Relaxed structures: C2/c SrAl4O7(100) on P63/mmc MoTe2(0001)

2 cells of SrAl4O7(100) on 9 of MoTe2(0001), with [01-1] along [11-20]; the film is strained by +2.2% and −3.9% in the plane and +0.7% along its normal. The learned potential PET-MAD placed the film on the substrate, for up to three pairs of terminations. DFT then relaxed up to 6 Å on each side of the interface, with the rest of the substrate held and the rest of the film rigid, and the same atoms of each slab alone.

The interface (48 Al, 36 Mo, 84 O, 12 Sr and 72 Te atoms), relaxed in r2SCAN+rVV10:
252
Lattice="10.6375 0 0 -5.3187 9.2123 0 0 0 60.48" pbc="T T F"
Te 1.768 1.024 7.433
Te 5.314 1.024 7.433
Te 8.86 1.024 7.433
Te -0.005 4.094 7.433
Te 3.541 4.094 7.433
Te 7.087 4.094 7.433
Te -1.778 7.165 7.433
Te 1.768 7.165 7.433
Te 5.314 7.165 7.433
Mo -0.007 2.048 9.222
Mo 3.539 2.048 9.222
Mo 7.085 2.048 9.222
Mo -1.78 5.119 9.222
Mo 1.766 5.119 9.222
Mo 5.312 5.119 9.222
Mo -3.553 8.19 9.222
Mo -0.007 8.19 9.222
Mo 3.539 8.19 9.222
Te 1.767 1.024 11.016
Te 5.313 1.024 11.016
Te 8.859 1.024 11.016
Te -0.006 4.094 11.016
Te 3.54 4.094 11.016
Te 7.086 4.094 11.016
Te -1.779 7.165 11.016
Te 1.767 7.165 11.016
Te 5.313 7.165 11.016
Te 0 2.047 14.494
Te 3.546 2.047 14.494
Te 7.092 2.047 14.494
Te -1.773 5.118 14.494
Te 1.773 5.118 14.494
Te 5.319 5.118 14.494
Te -3.546 8.189 14.494
Te 0 8.189 14.494
Te 3.546 8.189 14.494
Mo 1.773 1.024 16.29
Mo 5.319 1.024 16.29
Mo 8.865 1.024 16.29
Mo 0 4.094 16.29
Mo 3.546 4.094 16.29
Mo 7.092 4.094 16.29
Mo -1.773 7.165 16.29
Mo 1.773 7.165 16.29
Mo 5.319 7.165 16.29
Te 0 2.047 18.085
Te 3.546 2.047 18.085
Te 7.092 2.047 18.085
Te -1.773 5.118 18.085
Te 1.773 5.118 18.085
Te 5.319 5.118 18.085
Te -3.546 8.189 18.085
Te 0 8.189 18.085
Te 3.546 8.189 18.085
Te 1.773 1.024 21.614
Te 5.319 1.024 21.614
Te 8.865 1.024 21.614
Te 0 4.094 21.614
Te 3.546 4.094 21.614
Te 7.092 4.094 21.614
Te -1.773 7.165 21.614
Te 1.773 7.165 21.614
Te 5.319 7.165 21.614
Mo 0 2.047 23.409
Mo 3.546 2.047 23.409
Mo 7.092 2.047 23.409
Mo -1.773 5.118 23.409
Mo 1.773 5.118 23.409
Mo 5.319 5.118 23.409
Mo -3.546 8.189 23.409
Mo 0 8.189 23.409
Mo 3.546 8.189 23.409
Te 1.773 1.024 25.205
Te 5.319 1.024 25.205
Te 8.865 1.024 25.205
Te 0 4.094 25.205
Te 3.546 4.094 25.205
Te 7.092 4.094 25.205
Te -1.773 7.165 25.205
Te 1.773 7.165 25.205
Te 5.319 7.165 25.205
Te -0.061 2.066 28.707
Te 3.483 2.053 28.683
Te 7.055 2.064 28.68
Te -1.828 5.126 28.708
Te 1.703 5.142 28.685
Te 5.285 5.146 28.676
Te -3.612 8.196 28.694
Te -0.064 8.188 28.7
Te 3.491 8.21 28.716
Mo 3.504 4.136 30.441
Mo 1.697 1.019 30.492
Mo 5.29 1.044 30.461
Mo 8.806 1.056 30.507
Mo -0.052 4.111 30.506
Mo 7.031 4.096 30.489
Mo -1.858 7.172 30.498
Mo 1.715 7.172 30.495
Mo 5.271 7.173 30.501
Te 3.496 2.077 32.187
Te -0.085 8.222 32.249
Te -0.05 2.067 32.312
Te 7.03 2.064 32.304
Te -1.846 5.117 32.299
Te 1.749 5.111 32.275
Te 5.263 5.122 32.286
Te -3.618 8.2 32.319
Te 3.497 8.213 32.281
O 2.639 0.885 35.006
O -0.003 5.514 34.994
Sr 1.507 7.524 35.2
Sr 4.074 2.98 35.346
O 6.506 3.032 35.929
O -3.014 5.767 35.949
O 3.874 7.65 35.926
O -0.387 1.171 35.968
O 7.462 0.369 36.104
Al 1.284 1.281 36.105
O 4.856 5.021 36.117
Al -1.35 5.914 36.102
Al 0.85 4.561 36.279
Al -1.819 9.167 36.293
Al 9.111 0.042 36.575
Al 6.488 4.644 36.571
O 2.161 5.625 36.595
O 4.766 1.058 36.662
Al 6.435 1.548 36.78
O 1.681 2.988 36.757
Al 3.807 6.173 36.784
O -0.969 7.607 36.761
O 1.972 0.044 37.196
O -0.666 4.667 37.186
O 6.425 4.439 38.416
O 3.751 9.041 38.414
O 6.929 1.663 38.479
O 4.264 6.273 38.489
Al 2.1 3.21 38.63
Al -0.56 7.819 38.63
Al 1.963 0.077 38.924
Al -0.692 4.684 38.916
O 3.736 3.56 39.095
O 1.069 8.166 39.12
Al 7.566 0.221 39.316
O 0.953 4.298 39.347
Al 4.914 4.829 39.311
O 1.685 1.707 39.402
Al 7.202 3.139 39.391
O -0.978 6.311 39.397
Al 4.538 7.752 39.394
O -1.714 8.898 39.355
O -1.786 3.559 39.595
O -4.455 8.174 39.61
O 8.024 0.86 40.882
Sr 4.014 1.631 40.881
Sr -0.296 2.196 40.882
O 6.336 2.954 40.883
O 5.365 5.466 40.882
Sr 1.354 6.237 40.881
Sr -2.955 6.802 40.882
O 3.677 7.56 40.883
Al 7.148 0.798 42.391
O 2.098 2.215 42.374
Al 6.826 3.676 42.395
O 0.142 4.153 42.374
Al 4.489 5.404 42.391
O -0.561 6.821 42.374
Al 4.167 8.282 42.395
O -2.517 8.759 42.374
O 0.026 0.327 42.478
O 5.47 0.408 42.477
O -2.634 4.933 42.478
O 2.81 5.014 42.477
Al 1.64 0.658 43.022
Al 1.721 3.778 43.023
Al -1.019 5.264 43.022
Al -0.938 8.384 43.023
O 7.558 2.292 43.274
O 5.323 4.077 43.272
O 4.898 6.898 43.274
O 2.664 8.683 43.272
O 1.943 0.732 44.782
O 1.516 3.554 44.785
O -0.717 5.338 44.782
O -1.143 8.16 44.785
Al 7.859 2.364 45.033
Al 5.119 3.852 45.034
Al 5.2 6.97 45.033
Al 2.46 8.458 45.034
O 4.03 2.615 45.579
O -1.164 2.695 45.577
O 1.371 7.221 45.579
O -3.824 7.301 45.577
O 7.402 0.808 45.685
Al 2.352 2.227 45.664
O 6.698 3.476 45.682
Al 0.012 3.954 45.661
O 4.742 5.415 45.685
Al -0.308 6.833 45.664
O 4.039 8.082 45.682
Al -2.648 8.56 45.661
O 3.17 0.056 47.176
Sr 9.797 0.827 47.175
Sr 5.487 1.392 47.176
O 1.482 2.15 47.177
O 0.51 4.662 47.176
Sr 7.137 5.433 47.175
Sr 2.827 5.998 47.176
O -1.178 6.756 47.177
O -2.004 4.059 48.444
O -4.664 8.665 48.444
O 7.819 1.321 48.66
Al 1.935 2.806 48.742
O 5.893 3.34 48.702
Al -0.361 4.485 48.664
O 5.16 5.927 48.66
Al -0.725 7.412 48.742
O 3.234 7.946 48.702
Al -3.021 9.091 48.664
O 3.114 4.071 48.941
O 0.455 8.677 48.941
Al 7.535 2.949 49.144
Al 4.875 7.555 49.144
Al 4.744 4.422 49.434
Al 2.085 9.028 49.434
O 2.571 1.357 49.57
O 0.432 3.203 49.638
O -0.088 5.963 49.57
O -2.227 7.81 49.638
O 7.511 2.981 50.871
O 4.851 7.587 50.871
O 7.794 0.029 51.313
Al 3.051 1.463 51.27
O 5.134 4.635 51.313
Al 0.392 6.069 51.27
O 4.712 1.972 51.415
O 2.053 6.579 51.415
Al 0.375 2.986 51.481
Al -2.284 7.592 51.481
Al 5.989 3.072 51.771
Al 3.33 7.678 51.771
O 2.025 2.644 51.941
O -0.635 7.25 51.941
Al 8.194 1.736 51.962
O -0.773 1.853 52.044
Al 5.535 6.343 51.962
O -3.432 6.459 52.044
O 0.337 4.595 52.138
O -2.322 9.201 52.138
Sr 5.387 0.091 52.799
Sr 2.728 4.697 52.799
O 6.827 2.116 53.056
O 4.168 6.722 53.056

The strained slab of C2/c SrAl4O7(100) alone (48 Al, 84 O and 12 Sr atoms), relaxed in r2SCAN+rVV10:
144
Lattice="10.6375 0 0 -5.3187 9.2123 0 0 0 32" pbc="T T F"
O 2.669 0.931 6.974
O 0.01 5.537 6.975
Sr 4.124 2.938 7.218
Sr 1.465 7.544 7.216
O 6.502 3.039 7.89
O 3.842 7.646 7.889
O -0.371 1.175 7.973
O -3.03 5.781 7.973
O 7.471 0.383 8.077
Al 1.299 1.303 8.066
O 4.812 4.99 8.077
Al -1.36 5.909 8.067
Al 0.843 4.58 8.262
Al -1.817 9.186 8.262
Al 9.12 0.042 8.544
Al 6.461 4.648 8.544
O 4.787 1.062 8.608
O 2.128 5.668 8.607
O 1.696 3.013 8.718
O -0.964 7.62 8.719
Al 6.45 1.564 8.756
Al 3.791 6.17 8.755
O 1.981 0.06 9.158
O -0.678 4.666 9.158
O 6.406 4.429 10.385
O 3.747 9.035 10.385
O 6.934 1.669 10.454
O 4.275 6.275 10.454
Al 2.095 3.219 10.596
Al -0.564 7.825 10.597
Al 1.96 0.085 10.887
Al -0.699 4.692 10.886
O 3.725 3.567 11.087
O 1.065 8.173 11.088
Al 7.567 0.223 11.287
O 0.945 4.303 11.318
Al 4.907 4.829 11.287
O -1.714 8.909 11.318
O 1.678 1.713 11.366
Al 7.199 3.147 11.365
O -0.982 6.32 11.366
Al 4.539 7.753 11.365
O -1.794 3.574 11.577
O -4.453 8.18 11.577
O 8.021 0.867 12.853
Sr 4.011 1.639 12.852
Sr -0.299 2.204 12.853
O 6.333 2.962 12.854
O 5.362 5.473 12.853
Sr 1.351 6.245 12.852
Sr -2.958 6.81 12.853
O 3.674 7.568 12.854
O 2.095 2.223 14.345
O 0.139 4.16 14.345
O -0.564 6.829 14.345
O -2.52 8.766 14.345
O 0.023 0.334 14.449
O 5.467 0.415 14.448
Al 7.145 0.805 14.362
Al 6.823 3.683 14.366
O -2.636 4.941 14.449
O 2.808 5.021 14.448
Al 4.486 5.412 14.362
Al 4.164 8.289 14.366
Al 1.637 0.666 14.993
Al 1.718 3.786 14.994
Al -1.022 5.272 14.993
Al -0.941 8.392 14.994
O 7.555 2.3 15.245
O 5.32 4.084 15.243
O 4.895 6.906 15.245
O 2.661 8.69 15.243
O 1.94 0.739 16.753
O 1.513 3.561 16.756
O -0.72 5.345 16.753
O -1.146 8.167 16.756
Al 7.856 2.372 17.004
Al 5.116 3.859 17.005
Al 5.197 6.978 17.004
Al 2.457 8.466 17.005
O -1.167 2.703 17.548
O -3.826 7.309 17.548
Al 2.349 2.235 17.635
O 4.027 2.622 17.55
Al 0.009 3.962 17.632
Al -0.311 6.841 17.635
O 1.368 7.229 17.55
Al -2.651 8.568 17.632
O 7.399 0.816 17.656
O 6.695 3.484 17.652
O 4.739 5.422 17.656
O 4.036 8.09 17.652
O 3.167 0.063 19.147
Sr 9.794 0.835 19.146
Sr 5.484 1.4 19.147
O 1.479 2.158 19.148
O 0.507 4.67 19.147
Sr 7.134 5.441 19.146
Sr 2.825 6.006 19.147
O -1.181 6.764 19.148
O -2.007 4.066 20.415
O -4.667 8.672 20.415
O 7.816 1.329 20.631
Al -0.364 4.492 20.635
O 5.157 5.935 20.631
Al -3.024 9.098 20.635
Al 1.932 2.813 20.713
O 5.89 3.348 20.673
Al -0.728 7.419 20.713
O 3.231 7.954 20.673
O 3.111 4.078 20.912
O 0.452 8.684 20.912
Al 7.532 2.957 21.114
Al 4.872 7.563 21.114
Al 4.742 4.43 21.405
Al 2.082 9.036 21.405
O 2.568 1.365 21.541
O -0.091 5.971 21.541
O 0.429 3.211 21.609
O -2.23 7.817 21.609
O 7.508 2.988 22.842
O 4.848 7.594 22.842
Al 3.048 1.47 23.241
Al 0.389 6.076 23.241
O 7.791 0.036 23.284
O 5.131 4.642 23.284
O 4.71 1.98 23.386
O 2.05 6.586 23.386
Al 0.372 2.993 23.452
Al -2.287 7.599 23.452
Al 5.987 3.08 23.742
Al 3.327 7.686 23.742
Al 8.191 1.744 23.933
O 2.022 2.652 23.912
Al 5.532 6.35 23.933
O -0.638 7.258 23.912
O -0.776 1.861 24.015
O -3.435 6.467 24.015
O 0.335 4.602 24.108
O -2.325 9.208 24.108
Sr 5.384 0.098 24.77
Sr 2.725 4.705 24.77
O 6.825 2.123 25.027
O 4.165 6.729 25.027
